Relaxed structures: Be5Se2Te3

Hydrostatic pressure was applied to Be5Se2Te3. The atoms and the lattice relaxed at each pressure.

Be5Se2Te3 (I-4m2), relaxed in PBEsol (VASP):
{"group": "I-4m2", "cell": {"a": 3.844, "c": 27.01}, "sites": [["Be", "2a", 0, 0, 0], ["Be", "4e", 0, 0, 0.1968], ["Be", "4e", 0, 0, 0.4099], ["Se", "4f", 0, 0.5, 0.0451], ["Te", "2c", 0, 0.5, 0.25], ["Te", "4f", 0, 0.5, 0.6437]]}

Be5Se2Te3 (I-4m2), relaxed in LDA (Quantum ESPRESSO):
{"group": "I-4m2", "cell": {"a": 3.807, "c": 26.723}, "sites": [["Be", "2a", 0, 0, 0], ["Be", "4e", 0, 0, 0.1968], ["Be", "4e", 0, 0, 0.41], ["Se", "4f", 0, 0.5, 0.0451], ["Te", "2c", 0, 0.5, 0.25], ["Te", "4f", 0, 0.5, 0.6436]]}

Be5Se2Te3 (I-4m2), relaxed in HSE06 (VASP):
{"group": "I-4m2", "cell": {"a": 3.853, "c": 27.104}, "sites": [["Be", "2a", 0, 0, 0], ["Be", "4e", 0, 0, 0.1968], ["Be", "4e", 0, 0, 0.4097], ["Se", "4f", 0, 0.5, 0.0452], ["Te", "2c", 0, 0.5, 0.25], ["Te", "4f", 0, 0.5, 0.6438]]}

Be5Se2Te3 (I-4m2), relaxed in sX-LDA (VASP):
{"group": "I-4m2", "cell": {"a": 3.808, "c": 26.773}, "sites": [["Be", "2b", 0, 0, 0.5], ["Be", "4e", 0, 0, 0.0901], ["Be", "4e", 0, 0, 0.3032], ["Se", "4f", 0, 0.5, 0.5451], ["Te", "2d", 0, 0.5, 0.75], ["Te", "4f", 0, 0.5, 0.1437]]}

Be5Se2Te3 (I-4m2), at 3 GPa, relaxed in r2SCAN (VASP):
{"group": "I-4m2", "cell": {"a": 3.823, "c": 26.839}, "sites": [["Be", "2a", 0, 0, 0], ["Be", "4e", 0, 0, 0.1967], ["Be", "4e", 0, 0, 0.41], ["Se", "4f", 0, 0.5, 0.045], ["Te", "2c", 0, 0.5, 0.25], ["Te", "4f", 0, 0.5, 0.6436]]}

Be5Se2Te3 (I-4m2), at 3 GPa, relaxed in PBEsol (VASP):
{"group": "I-4m2", "cell": {"a": 3.793, "c": 26.625}, "sites": [["Be", "2a", 0, 0, 0], ["Be", "4e", 0, 0, 0.1967], ["Be", "4e", 0, 0, 0.4101], ["Se", "4f", 0, 0.5, 0.045], ["Te", "2c", 0, 0.5, 0.25], ["Te", "4f", 0, 0.5, 0.6436]]}

Be5Se2Te3 (I-4m2), at 3 GPa, relaxed in HSE06 (VASP):
{"group": "I-4m2", "cell": {"a": 3.801, "c": 26.724}, "sites": [["Be", "2b", 0, 0, 0.5], ["Be", "4e", 0, 0, 0.0901], ["Be", "4e", 0, 0, 0.3032], ["Se", "4f", 0, 0.5, 0.5451], ["Te", "2d", 0, 0.5, 0.75], ["Te", "4f", 0, 0.5, 0.1437]]}

Be5Se2Te3 (I-4m2), at 3 GPa, relaxed in sX-LDA (VASP):
{"group": "I-4m2", "cell": {"a": 3.761, "c": 26.423}, "sites": [["Be", "2a", 0, 0, 0], ["Be", "4e", 0, 0, 0.1967], ["Be", "4e", 0, 0, 0.4101], ["Se", "4f", 0, 0.5, 0.0451], ["Te", "2c", 0, 0.5, 0.25], ["Te", "4f", 0, 0.5, 0.6436]]}

Be5Se2Te3 (I-4m2), at 6 GPa, relaxed in r2SCAN (VASP):
{"group": "I-4m2", "cell": {"a": 3.778, "c": 26.506}, "sites": [["Be", "2a", 0, 0, 0], ["Be", "4e", 0, 0, 0.1967], ["Be", "4e", 0, 0, 0.4102], ["Se", "4f", 0, 0.5, 0.045], ["Te", "2c", 0, 0.5, 0.25], ["Te", "4f", 0, 0.5, 0.6435]]}

Be5Se2Te3 (I-4m2), at 6 GPa, relaxed in PBEsol (VASP):
{"group": "I-4m2", "cell": {"a": 3.749, "c": 26.295}, "sites": [["Be", "2a", 0, 0, 0], ["Be", "4e", 0, 0, 0.1967], ["Be", "4e", 0, 0, 0.4103], ["Se", "4f", 0, 0.5, 0.045], ["Te", "2c", 0, 0.5, 0.25], ["Te", "4f", 0, 0.5, 0.6435]]}

Be5Se2Te3 (I-4m2), at 6 GPa, relaxed in HSE06 (VASP):
{"group": "I-4m2", "cell": {"a": 3.757, "c": 26.4}, "sites": [["Be", "2b", 0, 0, 0.5], ["Be", "4e", 0, 0, 0.0899], ["Be", "4e", 0, 0, 0.3032], ["Se", "4f", 0, 0.5, 0.5451], ["Te", "2d", 0, 0.5, 0.75], ["Te", "4f", 0, 0.5, 0.1437]]}

Be5Se2Te3 (I-4m2), at 6 GPa, relaxed in sX-LDA (VASP):
{"group": "I-4m2", "cell": {"a": 3.72, "c": 26.121}, "sites": [["Be", "2a", 0, 0, 0], ["Be", "4e", 0, 0, 0.1967], ["Be", "4e", 0, 0, 0.4102], ["Se", "4f", 0, 0.5, 0.045], ["Te", "2c", 0, 0.5, 0.25], ["Te", "4f", 0, 0.5, 0.6436]]}

Be5Se2Te3 (I-4m2), at 12 GPa, relaxed in r2SCAN (VASP):
{"group": "I-4m2", "cell": {"a": 3.704, "c": 25.952}, "sites": [["Be", "2a", 0, 0, 0], ["Be", "4e", 0, 0, 0.1967], ["Be", "4e", 0, 0, 0.4105], ["Se", "4f", 0, 0.5, 0.0449], ["Te", "2c", 0, 0.5, 0.25], ["Te", "4f", 0, 0.5, 0.6434]]}

Be5Se2Te3 (I-4m2), at 12 GPa, relaxed in PBEsol (VASP):
{"group": "I-4m2", "cell": {"a": 3.676, "c": 25.747}, "sites": [["Be", "2a", 0, 0, 0], ["Be", "4e", 0, 0, 0.1966], ["Be", "4e", 0, 0, 0.4106], ["Se", "4f", 0, 0.5, 0.0449], ["Te", "2c", 0, 0.5, 0.25], ["Te", "4f", 0, 0.5, 0.6434]]}

Be5Se2Te3 (I-4m2), at 12 GPa, relaxed in LDA (Quantum ESPRESSO):
{"group": "I-4m2", "cell": {"a": 3.65, "c": 25.532}, "sites": [["Be", "2a", 0, 0, 0], ["Be", "4e", 0, 0, 0.1966], ["Be", "4e", 0, 0, 0.4107], ["Se", "4f", 0, 0.5, 0.0448], ["Te", "2c", 0, 0.5, 0.25], ["Te", "4f", 0, 0.5, 0.6433]]}

Be5Se2Te3 (I-4m2), at 12 GPa, relaxed in HSE06 (VASP):
{"group": "I-4m2", "cell": {"a": 3.685, "c": 25.859}, "sites": [["Be", "2a", 0, 0, 0], ["Be", "4e", 0, 0, 0.1967], ["Be", "4e", 0, 0, 0.4104], ["Se", "4f", 0, 0.5, 0.045], ["Te", "2c", 0, 0.5, 0.25], ["Te", "4f", 0, 0.5, 0.6435]]}

Be5Se2Te3 (I-4m2), at 12 GPa, relaxed in sX-LDA (VASP):
{"group": "I-4m2", "cell": {"a": 3.652, "c": 25.613}, "sites": [["Be", "2b", 0, 0, 0.5], ["Be", "4e", 0, 0, 0.0895], ["Be", "4e", 0, 0, 0.3033], ["Se", "4f", 0, 0.5, 0.545], ["Te", "2d", 0, 0.5, 0.75], ["Te", "4f", 0, 0.5, 0.1435]]}
